Relaxed point defects in RbKSn2O3 (R-3m)

Each is one defect in a periodic cell, named by the atoms that it adds and removes. Nearby atoms may have rearranged, and its site needn't be the most stable one. Unless it was free, the lattice is the bulk crystal's, which may come from another functional.

One Sn vacancy (K8O24Rb8Sn15, charge -2), loosely relaxed in r2SCAN+rVV10:
55
Lattice="-6.0498 3.4928 9.5908 -6.0498 -3.4928 -9.5908 0 -6.9857 9.5908" pbc="T T T"
Rb -6.045 -3.496 -9.399
Rb -8.859 -1.87 -4.856
Rb -6.056 -6.737 -4.839
Rb -3.25 -1.868 -4.835
K -6.047 -3.503 -2.948
Sn -9.062 -1.753 -1.068
Sn -6.031 -6.991 -1.048
Sn -3.022 -1.769 -1.041
O -6.05 -5.267 0.043
Rb -9.057 -5.237 -0.022
Rb -3.036 -5.234 -0.004
O -10.593 -2.605 0.001
O -7.579 -2.614 0.027
O -9.091 -0.004 0.009
Rb -6.041 -0.025 -0.022
O -3 0 -0.003
O -4.556 -7.879 0.062
O -4.505 -2.61 0.081
O -1.5 -2.592 0.055
Sn -6.061 -3.496 1.061
K -6.042 -7.085 2.534
K -9.147 -1.704 2.518
K -2.943 -1.707 2.536
Sn -9.132 -5.262 3.7
Sn -2.981 -5.259 3.708
Sn -6.056 0.059 3.703
O -7.569 -6.054 4.696
O -4.533 -6.05 4.732
O -9.025 -3.534 4.745
Rb -6.056 -3.487 4.744
O -7.508 -0.894 4.736
O -4.595 -0.895 4.715
O -1.513 -6.114 4.848
O -3.079 -3.533 4.757
O -6.051 -8.53 4.923
O -10.591 -6.117 4.861
O -10.428 -0.971 4.861
O -1.689 -0.981 4.913
O -6.054 1.748 4.865
Sn -6.068 -6.837 5.892
Sn -8.984 -1.797 5.88
Sn -3.158 -1.801 5.9
K -9.069 -5.233 7.134
K -3.039 -5.236 7.134
K -6.056 -0.012 7.133
Sn -6.052 -3.491 8.479
O -4.536 -4.371 9.547
O -7.565 -4.359 9.564
O -1.505 -4.381 9.591
O -6.06 -1.751 9.571
Sn -3.047 -5.229 10.636
Sn -9.042 -5.237 10.657
Sn -6.035 -0.027 10.655
K -6.052 -3.488 12.042
Sn -6.059 -3.488 15.501

One interstitial O atom (K8O25Rb8Sn16, charge -2), loosely relaxed in r2SCAN+rVV10:
57
Lattice="-6.0498 3.4928 9.5908 -6.0498 -3.4928 -9.5908 0 -6.9857 9.5908" pbc="T T T"
Sn -6.034 -3.557 -5.846
O -6.088 -1.775 -4.812
Rb -9.072 -1.794 -4.733
K -5.84 -3.491 -2.393
O -3.025 -3.494 -2.368
Sn -3.026 -1.749 -1.12
Sn -6.018 -6.993 -1.016
Sn -9.04 -1.759 -1.034
O -6.112 -5.149 -0.131
Rb -9.08 -5.205 0.002
Rb -3.023 -5.16 -0.025
O -10.601 -2.557 0.026
O -7.565 -7.793 0.051
O -1.513 -2.566 0.06
O -4.556 -2.526 0.08
O -4.559 -7.74 0.218
O -7.596 -2.489 0.22
O -2.986 0.063 0.361
Sn -6.035 -3.489 1.092
K -6.054 -6.989 2.45
K -3.022 -1.728 2.359
K -9.087 -1.773 2.503
Sn -9.046 -5.376 3.665
Sn -3.027 -5.2 3.797
Sn -6.062 -0.02 3.772
O -9.116 -3.569 4.503
O -4.518 -1.009 4.682
O -4.556 -6.165 4.753
Rb -12.021 -3.532 4.845
Rb -6.127 -3.527 4.844
O -7.553 -0.975 4.772
O -1.512 -0.956 4.785
O -10.597 -0.943 4.806
O -7.576 -6.133 4.927
Rb -9.074 1.659 4.887
O -6.001 1.654 4.972
O -2.978 -3.62 5.106
Sn -6.026 -7.035 5.894
Sn -3.044 -1.738 5.9
Sn -9.073 -1.746 5.984
K -9.079 -5.158 7.102
K -6.248 -0.014 7.25
K -3.016 -5.325 7.347
Sn -6.076 -3.461 8.561
O -9.139 -6.868 9.363
O -4.527 -4.355 9.535
Rb -5.972 -6.962 9.613
Rb -0.075 -6.96 9.603
O -7.544 -4.333 9.701
O -6.022 -1.732 9.67
Sn -9.074 -5.284 10.668
Sn -6.06 0.054 10.694
Sn -3.051 -5.113 10.786
K -6.043 -3.505 12.012
O -7.544 -2.734 14.261
O -4.537 -2.702 14.387
Sn -6.075 -3.498 15.468

One interstitial O atom (K8O25Rb8Sn16, charge -1, atomic moments summing to 0.7 μB), loosely relaxed in r2SCAN+rVV10:
57
Lattice="-6.0498 3.4928 9.5908 -6.0498 -3.4928 -9.5908 0 -6.9857 9.5908" pbc="T T T"
Sn -6.044 -3.532 -5.849
O -6.083 -1.761 -4.808
Rb -9.063 -1.768 -4.745
K -5.88 -3.504 -2.392
O -3.022 -3.496 -2.364
Sn -6.033 -7.002 -1.009
Sn -9.043 -1.779 -1.029
Sn -3.038 -1.791 -1.039
O -6.118 -5.163 -0.117
Rb -3.029 -5.198 -0.005
O -10.607 -2.576 0.027
Rb -6.028 0.009 0.021
O -7.571 -7.824 0.062
O -1.515 -2.574 0.096
O -4.556 -2.544 0.123
O -4.563 -7.757 0.203
O -7.599 -2.513 0.226
O -2.98 0.012 0.165
Sn -6.054 -3.515 1.115
K -3.014 -1.719 2.392
K -6.057 -6.991 2.453
K -9.096 -1.777 2.474
Sn -9.036 -5.293 3.742
Sn -6.041 0.008 3.744
Sn -3.021 -5.196 3.779
O -9.123 -3.515 4.701
O -7.552 -0.953 4.724
O -4.513 -0.986 4.67
O -4.546 -6.15 4.758
Rb -6.071 -3.509 4.842
O -10.591 -0.933 4.783
O -1.507 -0.933 4.794
O -7.576 -6.11 4.942
Rb -12.061 -3.51 4.85
Rb -9.067 1.697 4.868
O -5.989 1.664 4.964
O -2.977 -3.593 5.064
Sn -6.018 -7.023 5.891
Sn -9.055 -1.71 5.904
Sn -3.047 -1.722 5.896
K -9.085 -5.175 7.172
K -6.216 -0.003 7.249
K -3.011 -5.319 7.283
Sn -6.084 -3.472 8.56
O -9.135 -6.895 9.395
O -4.527 -4.378 9.518
Rb -0.04 -6.978 9.596
Rb -3.037 -1.735 9.605
O -7.558 -4.344 9.687
O -6.025 -1.75 9.67
Sn -9.081 -5.289 10.678
Sn -3.061 -5.194 10.712
Sn -6.049 0.024 10.705
K -6.045 -3.497 12.003
O -7.541 -2.723 14.263
O -4.533 -2.666 14.379
Sn -6.064 -3.489 15.459

One interstitial Rb atom (K8O24Rb9Sn16, charge +1), relaxed in r2SCAN+rVV10:
57
Lattice="-6.0498 3.4928 9.5908 -6.0498 -3.4928 -9.5908 0 -6.9857 9.5908" pbc="T T T"
Sn -5.824 -3.496 -5.8
O -7.395 -4.42 -4.784
Rb -8.947 -1.789 -4.826
O -5.91 -1.796 -4.696
K -5.957 -3.532 -2.5
Sn -9.324 -1.611 -1.195
Sn -6.075 -6.86 -1.027
Sn -3.086 -1.753 -0.94
O -7.779 -2.835 -0.667
O -4.81 -2.541 -0.129
O -4.617 -7.919 -0.034
Rb -3.097 -5.313 -0.014
O -9.066 -0.073 0.15
O -6.041 -5.249 0.264
O -1.814 -2.568 0.495
Sn -6.515 -3.335 0.807
K -6.047 -7.03 2.405
Rb -3.86 -3.217 2.379
K -9.165 -1.763 2.423
K -2.443 -0.754 2.385
Sn -6.009 -0.075 3.644
Sn -9.03 -5.29 3.673
Sn -2.655 -5.568 3.973
O -4.327 -1.108 4.273
O -4.514 -6.126 4.606
O -7.537 -6.224 4.74
O -9.008 -3.585 4.827
Rb -6.059 -3.605 4.786
O -10.403 -0.916 4.82
O -5.88 1.604 4.827
O -2.806 -3.686 4.885
Rb -11.982 -3.546 4.872
O -7.365 -1.002 4.885
Rb -8.93 1.602 4.937
O -1.549 -6.38 5.433
Sn -2.989 -1.806 5.709
Sn -5.95 -6.964 5.819
Sn -8.937 -1.845 5.896
K -9.089 -5.268 7.185
K -6.062 -0.044 7.174
K -3.105 -5.183 7.264
Sn -6.202 -3.442 8.47
Rb -3.221 -1.707 9.424
Rb -6.141 -6.913 9.505
O -1.61 -4.283 9.464
O -4.653 -4.235 9.539
O -6.246 -1.648 9.467
O -4.752 0.95 9.492
O -3.146 -6.875 9.557
Rb -0.09 -6.9 9.572
O -7.655 -4.359 9.578
Sn -3.128 -5.05 10.57
Sn -9.147 -5.238 10.69
Sn -6.115 -0.003 10.701
K -6.01 -3.593 11.953
O -4.572 -2.663 14.228
Sn -5.79 -3.662 15.552

One interstitial K atom (K9O24Rb8Sn16, charge +1), loosely relaxed in r2SCAN+rVV10:
57
Lattice="-6.0498 3.4928 9.5908 -6.0498 -3.4928 -9.5908 0 -6.9857 9.5908" pbc="T T T"
Sn -5.814 -3.489 -5.765
O -7.401 -4.419 -4.78
Rb -8.963 -1.774 -4.825
O -5.924 -1.809 -4.636
K -5.989 -3.554 -2.443
Sn -9.287 -1.628 -1.157
Sn -6.06 -6.906 -1.056
Sn -3.072 -1.776 -0.915
O -7.743 -2.798 -0.513
O -4.625 -7.927 -0.001
Rb -3.114 -5.301 0.032
O -4.758 -2.576 -0.04
O -6.069 -5.274 0.195
O -9.082 -0.076 0.178
O -1.802 -2.569 0.53
Sn -6.44 -3.398 0.893
K -6.047 -7.024 2.396
K -3.791 -3.069 2.377
K -9.143 -1.771 2.439
K -2.411 -0.725 2.376
Sn -6.031 -0.051 3.648
Sn -9.032 -5.277 3.662
Sn -2.744 -5.523 3.876
O -4.326 -1.093 4.205
O -4.525 -6.151 4.631
O -7.542 -6.226 4.716
Rb -6.042 -3.602 4.746
O -2.865 -3.653 4.802
O -9.011 -3.583 4.83
Rb -12.003 -3.547 4.854
O -7.367 -1.009 4.886
O -10.408 -0.917 4.862
O -5.868 1.588 4.881
Rb -8.942 1.626 4.964
O -1.539 -6.348 5.254
Sn -3.022 -1.789 5.67
Sn -5.981 -6.958 5.833
Sn -8.931 -1.854 5.916
K -9.085 -5.27 7.184
K -3.08 -5.226 7.204
K -6.076 -0.035 7.192
Sn -6.217 -3.434 8.459
O -1.612 -4.312 9.413
Rb -3.193 -1.711 9.389
Rb -6.136 -6.94 9.517
O -3.143 -6.888 9.547
O -4.642 -4.249 9.468
O -6.241 -1.666 9.509
O -4.749 0.936 9.483
Rb -0.073 -6.916 9.587
O -7.65 -4.373 9.574
Sn -3.134 -5.047 10.53
Sn -9.137 -5.235 10.7
Sn -6.097 -0.007 10.717
K -6.018 -3.564 11.931
O -4.565 -2.671 14.207
Sn -5.825 -3.624 15.518

One interstitial Sn atom (K8O24Rb8Sn17, charge +2), loosely relaxed in r2SCAN+rVV10:
57
Lattice="-6.0498 3.4928 9.5908 -6.0498 -3.4928 -9.5908 0 -6.9857 9.5908" pbc="T T T"
Rb -6.047 -3.428 -9.286
Sn -5.819 -3.625 -5.537
O -4.594 -4.346 -3.87
K -6.829 -3.055 -2.536
Sn -4.168 -4.39 -1.79
Sn -9.24 -1.634 -1.116
Sn -5.882 -7.152 -1.043
Sn -2.74 -1.668 -1.034
O -5.967 -5.004 -0.689
O -4.713 -2.567 -0.678
O -7.508 -7.722 0.033
Rb -9.072 -5.207 -0.048
O -7.684 -2.536 0.002
O -4.519 -7.63 0.392
O -1.689 -2.658 0.399
Sn -6.043 -3.425 0.758
K -9.073 -1.659 2.182
K -6.032 -7.028 2.546
K -2.969 -1.684 2.544
Sn -9.079 -5.395 3.626
Sn -5.957 0.031 3.662
Sn -2.807 -5.373 4.032
O -9.265 -3.418 4.15
O -7.687 -0.805 4.391
Rb -5.858 -3.595 4.515
O -6.085 -8.717 4.772
O -10.579 -6.092 4.843
O -2.985 -3.505 4.846
O -1.541 -0.846 4.771
O -6.044 1.739 4.795
O -4.51 -6.136 4.86
O -7.522 -5.962 4.856
Rb -12.062 -3.551 4.896
O -4.607 -0.958 4.86
Rb -9.004 1.721 4.916
O -1.507 -6.126 5.395
Sn -8.648 -2.13 5.573
Sn -6.053 -6.953 5.894
Sn -3.037 -1.769 5.899
K -8.956 -5.274 7.196
K -6.025 -0.081 7.173
K -3.055 -5.175 7.343
Sn -5.986 -3.493 8.508
O -9.206 -6.864 9.485
Rb -6.013 -6.922 9.548
O -6.005 -1.695 9.503
O -4.696 1.02 9.532
O -3.014 -6.964 9.634
O -7.512 -4.369 9.578
O -4.495 -4.324 9.674
Rb -8.706 -1.933 10.322
Sn -8.983 -5.251 10.715
Sn -2.967 -5.181 10.692
Sn -5.99 -0.021 10.712
K -5.934 -3.563 12.037
Rb -3.019 -5.252 14.331
Sn -5.887 -3.596 15.629

One interstitial Sn atom (K8O24Rb8Sn17, charge +1, atomic moments summing to 0.5 μB), loosely relaxed in r2SCAN+rVV10:
57
Lattice="-6.0498 3.4928 9.5908 -6.0498 -3.4928 -9.5908 0 -6.9857 9.5908" pbc="T T T"
Rb -6.082 -3.437 -9.359
Sn -5.838 -3.596 -5.597
O -4.549 -4.351 -4.053
K -6.727 -3.091 -2.505
Sn -4.109 -4.565 -1.922
Sn -9.206 -1.636 -1.133
Sn -5.952 -7.136 -1.019
Sn -2.812 -1.69 -1.029
O -6.076 -5.045 -0.559
O -4.692 -2.626 -0.577
Rb -9.062 -5.222 -0.033
O -7.673 -2.52 0.001
O -7.544 -7.759 0.15
O -3.086 -0.007 0.138
O -4.547 -7.668 0.384
O -1.652 -2.641 0.373
Sn -6.04 -3.453 0.78
K -9.109 -1.695 2.15
K -6.04 -7.016 2.533
K -2.983 -1.701 2.519
Sn -9.04 -5.39 3.62
Sn -5.9 0.069 3.625
Sn -2.801 -5.361 4.05
O -9.187 -3.426 4.178
O -7.665 -0.775 4.22
Rb -5.851 -3.594 4.522
Rb -9.052 -8.731 4.787
O -6.07 -8.711 4.787
O -10.569 -6.077 4.799
O -1.536 -0.831 4.764
O -4.495 -6.133 4.891
O -7.521 -5.985 4.889
Rb -12.019 -3.515 4.927
O -2.977 -3.495 4.866
O -4.616 -0.946 4.885
Rb -9.004 1.71 4.932
O -1.485 -6.115 5.39
Sn -8.574 -2.036 5.5
Sn -6.038 -6.959 5.916
Sn -3.027 -1.748 5.902
K -9 -5.18 7.198
K -6.052 -0.047 7.192
K -3.018 -5.205 7.403
Sn -5.986 -3.493 8.531
O -9.205 -6.863 9.471
O -6.023 -1.702 9.537
O -4.681 0.996 9.48
Rb -6.028 -6.948 9.562
O -7.537 -4.349 9.576
O -4.522 -4.327 9.715
Rb -8.798 -1.871 10.254
Sn -9.003 -5.247 10.707
Sn -5.982 0 10.698
Sn -3.014 -5.211 10.766
K -5.952 -3.52 12.035
O -6.055 -5.236 14.378
Sn -5.859 -3.584 15.611

O in place of one Rb atom (K8O25Rb7Sn16, charge +1), loosely relaxed in r2SCAN+rVV10:
56
Lattice="-6.0498 3.4928 9.5908 -6.0498 -3.4928 -9.5908 0 -6.9857 9.5908" pbc="T T T"
Sn -6.392 -3.392 -5.811
O -7.517 -4.38 -4.544
K -6.1 -3.489 -2.301
Sn -2.945 -1.91 -1.232
Sn -9.05 -1.805 -1.158
Sn -5.952 -7.077 -1.131
O -5.914 -5.268 -0.151
O -10.464 -2.775 -0.058
O -7.477 -2.682 -0.11
O -8.912 -0.062 -0.115
O -4.439 -2.635 -0.013
Rb -5.991 -0.128 0.023
Rb -8.942 -5.265 0.078
O -7.387 -7.726 0.234
Sn -5.972 -3.56 0.984
K -8.984 -1.821 2.143
K -5.928 -6.848 2.338
K -3.116 -1.903 2.343
O -1.762 0.495 2.412
Sn -3.099 -5.21 3.702
Sn -6.17 0.013 3.749
Sn -9.168 -5.19 3.768
O -10.722 -0.849 3.888
O -6.019 -8.591 4.476
Rb -3.083 -8.652 4.657
Rb -0.108 -3.522 4.726
O -3.066 -3.433 4.727
O -1.6 -6.085 4.801
O -7.639 -6.045 4.848
O -4.618 -6.019 4.828
O -9.158 -3.431 4.84
O -4.59 -0.842 4.757
Rb -6.175 -3.439 4.918
O -7.668 -0.844 4.889
Sn -9.443 -1.561 5.55
Sn -6.121 -6.985 5.815
Sn -3.164 -1.755 5.896
K -3.002 -5.281 7.003
K -9.096 -5.34 7.182
K -6 0.038 7.186
Sn -5.656 -3.742 8.967
O -3.069 -6.997 9.204
O -10.36 -4.303 9.386
Rb -8.898 -1.855 9.441
O -7.51 0.691 9.403
O -7.384 -4.473 9.716
O -5.901 -1.883 9.739
Sn -2.603 -5.567 10.436
Sn -9.069 -5.347 10.576
O -4.309 -4.558 10.551
Sn -5.994 0.023 10.6
K -6.16 -3.448 12.18
Rb -3.218 -5.156 14.232
O -6.126 -5.223 14.41
O -4.619 -2.59 14.441
Sn -6.148 -3.476 15.526

O in place of one Rb atom (K8O25Rb7Sn16, charge -1), loosely relaxed in r2SCAN+rVV10:
56
Lattice="-6.0498 3.4928 9.5908 -6.0498 -3.4928 -9.5908 0 -6.9857 9.5908" pbc="T T T"
O -7.221 -2.851 -7.142
Sn -6.152 -3.433 -5.647
O -5.818 -1.79 -4.57
O -7.379 -4.467 -4.464
K -6.02 -3.483 -2.266
Sn -6.075 -7.039 -1.155
Sn -9.062 -1.767 -1.188
Sn -3.018 -1.731 -1.151
O -6.021 -5.259 -0.089
O -7.524 -2.633 -0.105
O -4.493 -2.639 0.001
Sn -6.044 -3.525 1.013
K -9.04 -1.795 2.152
K -6.116 -7.197 2.252
K -2.902 -1.624 2.264
Sn -3.055 -5.287 3.709
Sn -9.065 -5.247 3.665
Sn -6.049 -0.02 3.696
O -10.497 -0.913 4.19
O -7.473 -6.174 4.57
O -2.959 -3.448 4.604
O -4.439 -0.835 4.67
O -10.519 -6.125 4.824
O -8.998 -3.508 4.775
Rb -6.041 -3.49 4.775
O -7.503 -0.875 4.891
O -4.465 -6.069 4.986
Sn -9.191 -1.693 5.68
Sn -3.074 -1.823 5.833
Sn -6.084 -6.916 5.89
K -6.018 0.034 7.142
K -9.102 -5.259 7.155
K -2.951 -5.285 7.231
Sn -6.15 -3.46 8.605
O -7.563 0.716 9.312
O -8.953 -6.995 9.421
O -4.522 -4.386 9.356
O -10.469 -4.288 9.355
O -3.084 -6.995 9.51
Rb -9.073 -1.759 9.548
O -4.465 0.767 9.46
Rb -6.018 -6.973 9.588
O -1.543 -4.298 9.56
Rb -3.039 -1.796 9.558
O -7.524 -4.392 9.841
O -6.011 -1.782 9.801
Sn -9.208 -5.327 10.568
Sn -2.991 -5.28 10.611
Sn -6.064 0.132 10.555
K -5.979 -3.523 11.976
Rb -3.017 -5.244 14.231
Rb -9.007 -5.211 14.302
O -6.013 -5.238 14.322
O -7.504 -2.605 14.297
Rb -6.035 -0.057 14.275
Sn -6.04 -3.498 15.443

O in place of one Rb atom (K8O25Rb7Sn16, charge -3), loosely relaxed in r2SCAN+rVV10:
56
Lattice="-6.0498 3.4928 9.5908 -6.0498 -3.4928 -9.5908 0 -6.9857 9.5908" pbc="T T T"
Sn -6.096 -3.501 -6.063
O -7.492 -4.44 -4.785
O -5.963 -1.798 -4.813
O -4.468 -4.417 -4.533
K -6.03 -3.51 -2.53
Sn -6.07 -7.124 -1.082
Sn -9.112 -1.749 -1.097
Sn -2.958 -1.706 -1.081
O -6.079 -5.225 -0.258
O -4.559 -2.625 -0.14
Rb -3.046 -5.247 0.005
O -1.58 -2.719 0.022
O -7.584 -2.602 -0.027
O -4.504 -7.757 0.063
Sn -6.051 -3.544 0.92
K -6.148 -7.226 2.346
K -2.907 -1.595 2.336
K -9.172 -1.707 2.427
O -1.609 0.89 2.477
Sn -9.1 -5.301 3.694
Sn -3.017 -5.288 3.717
Sn -6.027 -0.001 3.699
O -7.489 -6.12 4.647
O -9.038 -3.535 4.722
Rb -6.018 -3.534 4.706
O -7.52 -0.919 4.745
O -4.511 -0.945 4.692
Rb -2.983 1.694 4.737
O -2.964 -3.555 4.805
Rb -12.039 -3.451 4.782
Rb -9.1 1.633 4.78
O -10.517 -6.157 4.917
O -4.46 -6.159 4.883
O -6.008 1.674 4.891
Sn -6.066 -7.036 5.808
Sn -3.001 -1.766 5.812
Sn -8.978 -1.828 5.914
K -9.102 -5.264 7.203
K -6.05 -0.016 7.211
K -2.975 -5.287 7.26
Sn -6.188 -3.453 8.455
O -4.577 -4.37 9.149
O -9.005 -6.959 9.479
Rb -3.081 -1.825 9.55
O -3.148 -6.983 9.57
Rb -6.031 -6.941 9.561
O -1.59 -4.271 9.613
O -6.053 -1.751 9.649
O -4.513 0.795 9.553
O -7.568 -4.372 9.724
Sn -9.138 -5.309 10.672
Sn -3.013 -5.277 10.738
Sn -6.051 0.048 10.659
K -5.984 -3.556 11.905
O -7.469 -2.691 14.202
Sn -6.075 -3.51 15.472

O in place of one Rb atom (K8O25Rb7Sn16, charge -2, atomic moments summing to 0.7 μB), loosely relaxed in r2SCAN+rVV10:
56
Lattice="-6.0498 3.4928 9.5908 -6.0498 -3.4928 -9.5908 0 -6.9857 9.5908" pbc="T T T"
Sn -6.09 -3.5 -5.965
O -7.499 -4.427 -4.751
O -5.974 -1.794 -4.779
O -4.511 -4.402 -4.676
K -6.027 -3.515 -2.495
Sn -6.055 -7.097 -1.113
Sn -9.095 -1.765 -1.118
Sn -2.966 -1.738 -1.116
O -6.078 -5.224 -0.244
O -4.562 -2.631 -0.151
O -4.49 -7.749 0.012
Rb -3.037 -5.253 0.002
O -7.596 -2.602 0.02
Sn -6.037 -3.545 0.939
K -6.134 -7.212 2.331
K -2.91 -1.619 2.328
K -9.153 -1.726 2.363
O -1.596 0.88 2.432
Sn -9.104 -5.306 3.7
Sn -3.026 -5.277 3.72
Sn -6.032 0.008 3.715
O -7.484 -6.113 4.642
O -9.048 -3.523 4.698
Rb -6.03 -3.525 4.727
O -4.516 -0.956 4.683
O -7.538 -0.919 4.739
Rb -2.992 1.701 4.743
O -2.962 -3.552 4.827
Rb -12.069 -3.485 4.762
Rb -9.086 1.678 4.764
O -10.518 -6.156 4.928
O -4.457 -6.152 4.904
O -6.006 1.684 4.903
Sn -6.07 -7.016 5.826
Sn -9.023 -1.813 5.848
Sn -3.022 -1.763 5.828
K -9.096 -5.267 7.199
K -3.018 -5.261 7.232
K -6.046 -0.005 7.213
Sn -6.137 -3.479 8.557
O -9.005 -6.966 9.443
O -4.536 -4.383 9.388
O -3.15 -6.995 9.515
O -4.515 0.791 9.522
Rb -6.04 -6.98 9.573
O -1.587 -4.268 9.562
Rb -3.05 -1.788 9.567
O -7.627 0.753 9.569
O -7.56 -4.376 9.749
O -6.044 -1.77 9.703
Sn -9.161 -5.325 10.64
Sn -2.963 -5.31 10.642
Sn -6.05 0.069 10.645
K -5.99 -3.55 11.961
O -7.472 -2.68 14.203
Sn -6.084 -3.499 15.49

O in place of one K atom (K7O25Rb8Sn16, charge +1), loosely relaxed in r2SCAN+rVV10:
56
Lattice="-6.0498 3.4928 9.5908 -6.0498 -3.4928 -9.5908 0 -6.9857 9.5908" pbc="T T T"
Sn -5.927 -3.358 -5.977
Rb -5.945 -6.83 -4.734
Sn -3.039 -1.897 -1.093
Sn -5.976 -7.068 -1.035
Sn -8.984 -2.14 -0.93
Rb -5.936 -0.159 -0.062
O -7.505 -7.964 0.015
O -2.975 -0.111 -0.011
O -10.581 -2.6 0.105
O -5.963 -5.415 0.172
O -4.401 -2.716 0.182
O -7.501 -2.643 0.219
Sn -5.926 -3.633 1.143
K -2.947 -1.663 2.261
K -6.035 -6.988 2.38
K -8.995 -1.842 2.517
Sn -9.02 -5.132 3.702
Sn -6.093 0.09 3.701
Sn -3.009 -4.795 4.077
O -5.958 -8.552 4.574
O -4.522 -0.904 4.635
O -10.433 -0.766 4.563
O -1.442 -0.841 4.578
Rb -2.99 -8.585 4.693
Rb -9.02 -8.529 4.822
O -10.53 -6.011 4.789
O -7.505 -6.001 4.776
O -9.02 -3.382 4.793
O -4.427 -5.955 4.927
Rb -6.084 -3.384 4.894
O -7.485 -0.754 4.929
Sn -2.941 -1.349 5.703
Sn -6.012 -6.939 5.837
O -2.901 -3.321 5.753
Sn -9.113 -1.593 5.871
K -9.036 -5.059 7.01
K -6.05 -0.001 7.201
O -3.165 -0.002 7.185
K -2.991 -5.419 7.376
O -9 -7.155 8.628
Sn -6.024 -3.612 8.582
Rb -2.952 -1.952 9.539
O -7.494 0.758 9.488
Rb -6.07 3.385 9.469
O -10.497 -4.522 9.59
O -4.474 -4.468 9.593
O -5.971 -1.847 9.645
O -7.502 -4.515 9.704
Rb -9.03 -1.894 9.692
Sn -9.027 -5.7 10.318
Sn -2.97 -5.352 10.679
Sn -6.079 -0.087 10.681
K -5.977 -3.502 11.978
O -7.493 -2.477 14.193
O -5.968 -5.139 14.333
Sn -6.049 -3.363 15.379

O in place of one K atom (K7O25Rb8Sn16, charge -1), loosely relaxed in r2SCAN+rVV10:
56
Lattice="-6.0498 3.4928 9.5908 -6.0498 -3.4928 -9.5908 0 -6.9857 9.5908" pbc="T T T"
Sn -5.946 -3.436 -5.985
Rb -5.993 -6.932 -4.719
Sn -6.022 -6.886 -1.08
Sn -3.035 -1.74 -1.114
Sn -8.965 -1.779 -1.031
Rb -3.036 -5.203 -0.075
O -7.495 -7.839 0.01
Rb -9.014 -5.181 0.012
O -10.575 -2.558 0.003
O -4.487 -7.805 0.117
O -6.044 -5.244 0.133
O -4.469 -2.532 0.096
O -7.59 -2.483 0.295
Sn -5.992 -3.458 1.104
K -2.93 -1.679 2.178
K -6.016 -6.941 2.329
K -9.038 -1.718 2.428
Sn -2.988 -5.299 3.644
Sn -8.981 -5.228 3.776
Sn -5.868 -0.056 3.885
O -3.167 -3.376 4.36
O -6.02 -8.62 4.542
O -1.6 -0.756 4.451
O -10.502 -0.86 4.644
O -10.577 -6.08 4.744
O -4.516 -6.033 4.774
O -9.057 -3.464 4.823
O -7.51 -0.85 4.779
Rb -8.991 -8.679 4.869
O -1.489 -5.996 4.859
Rb -6.045 -3.504 4.867
O -7.568 -6.062 5.006
O -4.54 -0.785 5.373
Sn -2.854 -1.81 5.546
Sn -5.962 -7.04 5.842
Sn -9.078 -1.679 5.853
K -9.073 -5.161 7.235
K -2.957 -5.123 7.218
O -2.135 -2.546 7.155
K -6.086 0.095 7.326
Sn -5.954 -3.442 8.575
O -9.049 -6.913 9.436
Rb -12.043 -6.91 9.506
O -3.007 -6.914 9.451
O -7.524 -4.317 9.533
Rb -6.009 -6.96 9.621
O -6.037 -1.691 9.636
O -7.528 0.938 9.571
O -4.533 -4.308 9.763
Sn -9 -5.24 10.632
Sn -2.943 -5.237 10.65
Sn -6.032 0.075 10.679
K -5.999 -3.452 11.99
O -6.048 -5.198 14.327
Rb -9.03 -5.228 14.364
Sn -6.018 -3.458 15.432

O in place of one K atom (K7O25Rb8Sn16, charge -3), loosely relaxed in r2SCAN+rVV10:
56
Lattice="-6.0498 3.4928 9.5908 -6.0498 -3.4928 -9.5908 0 -6.9857 9.5908" pbc="T T T"
Sn -6.078 -3.451 -5.907
Rb -6.095 -6.879 -4.745
Sn -6.046 -6.88 -1.198
Sn -8.965 -1.775 -1.061
Sn -3.046 -1.75 -1.073
Rb -8.958 -5.224 -0.07
O -7.439 -7.864 0.049
O -10.532 -2.588 0.012
O -6.006 -5.24 0.079
O -4.403 -2.555 0.225
O -7.55 -2.503 0.208
O -4.426 -7.839 0.327
Sn -6.002 -3.491 1.105
K -5.994 -6.947 2.294
K -9.052 -1.71 2.387
K -3.028 -1.679 2.487
Sn -3.047 -5.153 3.736
Sn -6.152 0.099 3.664
Sn -8.987 -5.211 3.767
O -4.58 -0.785 4.477
O -6.079 -8.578 4.554
O -10.492 -0.797 4.57
O -3.092 -3.392 4.736
O -1.542 -0.843 4.699
Rb -3.053 -8.672 4.81
O -1.546 -6.071 4.804
O -4.576 -6.008 4.809
O -9.079 -3.422 4.751
Rb -3.044 1.704 4.819
Rb -6.01 -3.355 4.851
O -7.546 -0.814 4.906
O -7.656 -6.033 5.082
Sn -9.158 -1.666 5.839
Sn -6.037 -7.006 5.862
Sn -2.937 -1.694 5.985
K -5.921 0.01 7.097
K -2.95 -5.105 7.187
O -1.599 -2.779 7.186
K -9.125 -5.115 7.295
Sn -5.977 -3.43 8.535
O -7.456 0.843 9.341
O -2.922 -6.958 9.547
Rb -11.997 -6.88 9.52
O -9.028 -6.94 9.475
Rb -5.98 -6.974 9.57
O -4.473 -4.352 9.558
O -7.484 -4.341 9.562
Rb -9.102 -1.777 9.558
O -5.979 -1.754 9.718
Sn -2.942 -5.214 10.631
Sn -6.055 0.082 10.616
Sn -8.935 -5.284 10.728
K -6.029 -3.457 11.983
O -4.585 -2.556 14.228
O -6.06 -5.167 14.43
Sn -6.029 -3.388 15.424
